Relaxed surfaces of Mn3Sb (P63/mmc)

Miller indices refer to the conventional cell with roughly a = 5.7 Å, c = 4.7 Å. A slab's termination, or an adsorbate's site, needn't be the most stable one. Unless it was free, the lattice is the bulk crystal's, which may come from another functional.

A (10-10) slab (36 Mn and 12 Sb atoms), relaxed in r2SCAN:
48
Lattice="7.3168 0 0 1.6712 7.2337 0 0 0 27.6316" pbc="T T F"
Sb 2.89 0.965 7.007
Sb 7.384 4.581 7.007
Mn 5.109 2.764 7.378
Mn 2.286 6.38 7.378
Mn 7.612 1.809 7.929
Mn 4.79 5.425 7.929
Mn 5.392 0.045 7.999
Mn 2.569 3.662 7.999
Mn 1.842 0.052 9.591
Mn 4.077 1.853 9.603
Mn 6.336 3.669 9.591
Mn 8.571 5.47 9.603
Mn 6.594 0.902 10.338
Mn 3.771 4.519 10.338
Sb 1.478 2.725 10.517
Sb 5.972 6.342 10.517
Sb 5.166 2.757 12.113
Sb 2.343 6.374 12.113
Mn 2.868 0.969 12.265
Mn 7.362 4.586 12.265
Mn 2.535 3.606 12.988
Mn 7.029 7.222 12.988
Mn 7.649 1.872 13.055
Mn 4.826 5.489 13.055
Mn 1.83 0.146 14.644
Mn 4.033 1.88 14.577
Mn 6.324 3.762 14.644
Mn 8.527 5.496 14.577
Mn 1.497 2.782 15.366
Mn 5.991 6.399 15.366
Sb 6.516 0.994 15.519
Sb 3.693 4.611 15.519
Sb 2.887 1.026 17.115
Sb 7.381 4.643 17.115
Mn 5.088 2.849 17.294
Mn 2.266 6.466 17.294
Mn 5.346 0.082 18.04
Mn 7.605 1.898 18.029
Mn 2.524 3.699 18.04
Mn 4.782 5.515 18.029
Mn 1.796 0.089 19.632
Mn 6.29 3.706 19.632
Mn 4.07 1.943 19.702
Mn 8.564 5.559 19.702
Mn 6.573 0.988 20.254
Mn 3.75 4.604 20.254
Sb 1.476 2.787 20.625
Sb 5.97 6.404 20.625
